Relaxed point defects in Cd2GeSiP4 (I-4)

Each is one defect in a periodic cell, named by the atoms that it adds and removes. Nearby atoms may have rearranged, and its site needn't be the most stable one. Unless it was free, the lattice is the bulk crystal's, which may come from another functional.

Pb in place of one Cd atom (Cd11Ge6P24PbSi6, charge +2), loosely relaxed in r2SCAN:
48
Lattice="2.864 -8.592 -5.3246 2.864 8.592 -5.3246 8.592 -2.864 5.3246" pbc="T T T"
Pb 5.733 -0.003 -10.631
Si 8.6 -0.05 -7.961
Cd 5.775 -2.907 -7.95
Cd 5.679 2.92 -7.943
P 4.247 -4.533 -6.682
P 7.191 -1.218 -6.673
P 4.275 1.2 -6.691
Ge 5.749 -5.714 -5.368
Cd 8.581 -2.891 -5.309
Ge 5.729 -0.002 -5.32
Ge 11.424 0.009 -5.291
Cd 2.871 2.856 -5.334
Cd 8.584 2.858 -5.326
Ge 5.741 5.714 -5.291
P 4.521 -1.475 -3.971
P 10.242 -1.481 -3.965
P 6.936 1.466 -3.968
P 4.52 4.245 -3.968
P 4.542 -7.145 -3.899
P 6.91 -4.279 -3.944
P 12.641 -4.315 -3.911
Cd 8.594 -5.722 -2.668
Si 5.719 -2.859 -2.668
Cd 2.91 0.043 -2.705
Cd 8.576 -0.006 -2.67
Si 5.733 2.853 -2.68
Si 11.407 2.857 -2.704
Cd 8.558 5.683 -2.699
Si 11.447 -2.83 -2.646
P 10.022 -9.781 -1.409
P 7.13 -7.396 -1.377
P 10.069 -4.072 -1.384
P 4.326 -4.048 -1.359
P 1.431 -1.673 -1.418
P 7.123 -1.666 -1.373
P 10.069 1.647 -1.379
P 4.351 1.657 -1.365
P 7.112 4.06 -1.363
Ge 8.581 2.832 -0.053
Cd 11.459 -5.716 -0.008
Ge 8.598 -2.862 -0.029
Cd 5.753 -0.001 -0.009
P 7.383 -4.321 1.335
P 9.804 -1.407 1.347
P 9.792 -7.102 1.351
P 4.077 -1.382 1.357
P 7.397 1.402 1.37
Si 8.635 0.001 2.621

Pb in place of one Cd atom (Cd11Ge6P24PbSi6, charge +1, atomic moments summing to 0.5 μB), relaxed in r2SCAN:
48
Lattice="2.864 -8.592 -5.3246 2.864 8.592 -5.3246 8.592 -2.864 5.3246" pbc="T T T"
Cd 5.719 -2.875 -7.991
Si 8.612 -0.036 -7.989
P 4.254 -4.54 -6.692
P 7.191 -1.213 -6.706
P 4.178 1.142 -6.621
Ge 5.76 -5.72 -5.364
Cd 2.905 -2.828 -5.369
Ge 11.425 -0.015 -5.36
Cd 8.59 -2.873 -5.331
Ge 5.743 -0.02 -5.323
Cd 8.615 2.836 -5.303
Ge 5.704 5.743 -5.317
P 4.608 -7.31 -4.076
P 6.933 -4.268 -3.96
P 12.653 -4.273 -3.962
P 4.527 -1.468 -3.958
P 10.24 -1.463 -3.968
P 6.931 1.469 -3.975
P 4.521 4.257 -3.97
Pb 2.853 -5.734 -2.737
Cd 8.592 -5.738 -2.674
Si 5.75 -2.852 -2.685
Si 11.427 -2.888 -2.696
Cd 2.867 0.017 -2.674
Cd 8.592 0.012 -2.669
Si 5.736 2.865 -2.683
Si 11.412 2.902 -2.663
Cd 8.577 5.73 -2.668
P 10.052 -9.79 -1.372
P 7.112 -7.394 -1.386
P 10.044 -4.069 -1.382
P 1.401 -1.66 -1.394
P 7.132 -1.654 -1.376
P 4.351 1.663 -1.387
P 10.049 1.674 -1.374
P 7.12 4.065 -1.373
P 4.392 -4.016 -1.307
Ge 8.59 -2.857 -0.015
Cd 5.733 0 -0.008
Cd 11.423 0.035 0.021
Ge 8.576 2.861 -0.009
Cd 11.412 5.689 -0.043
P 9.699 -7.006 1.256
P 7.369 -4.304 1.358
P 4.077 -1.401 1.354
P 9.788 -1.397 1.362
P 7.383 1.392 1.357
Si 8.583 -0.005 2.647

Pb in place of one Cd atom (Cd11Ge6P24PbSi6), relaxed in r2SCAN:
48
Lattice="2.864 -8.592 -5.3246 2.864 8.592 -5.3246 8.592 -2.864 5.3246" pbc="T T T"
Cd 5.718 -2.893 -7.974
P 4.26 -4.566 -6.663
P 7.202 -1.229 -6.71
P 4.176 1.122 -6.593
Ge 5.788 -5.764 -5.355
Cd 2.913 -2.829 -5.351
Cd 8.593 -2.866 -5.306
Ge 5.747 -0.025 -5.327
Ge 11.404 0.031 -5.334
P 4.7 -7.391 -4.119
P 6.938 -4.281 -3.955
P 6.948 1.463 -3.979
P 4.532 4.256 -3.966
P 12.642 -4.28 -3.933
P 4.55 -1.477 -3.948
P 10.254 -1.461 -3.941
Pb 2.8 -5.776 -2.897
Si 5.771 -8.671 -2.7
Cd 8.574 -5.76 -2.652
Si 5.741 -2.88 -2.665
Cd 2.862 0 -2.675
Cd 8.595 0.009 -2.652
Si 5.754 2.859 -2.688
Si 11.367 2.928 -2.682
Si 11.42 -2.894 -2.647
Cd 8.571 5.74 -2.623
P 7.079 -7.418 -1.395
P 4.344 -4.057 -1.362
P 10.023 -4.089 -1.367
P 1.375 -1.663 -1.398
P 7.132 -1.665 -1.375
P 4.37 1.652 -1.408
P 10.048 1.676 -1.355
P 10.043 -9.774 -1.32
P 7.117 4.053 -1.344
Cd 5.728 -5.737 -0.016
Ge 2.849 -2.871 -0.022
Ge 8.567 -2.869 0.007
Cd 5.725 -0.019 -0.007
Cd 11.436 0.024 0.025
Ge 8.572 2.848 0.017
Cd 11.418 5.682 -0.018
P 9.605 -6.896 1.21
P 7.299 -4.274 1.375
P 4.106 -1.461 1.35
P 9.776 -1.398 1.372
P 7.373 1.374 1.377
Si 8.574 -0.019 2.674
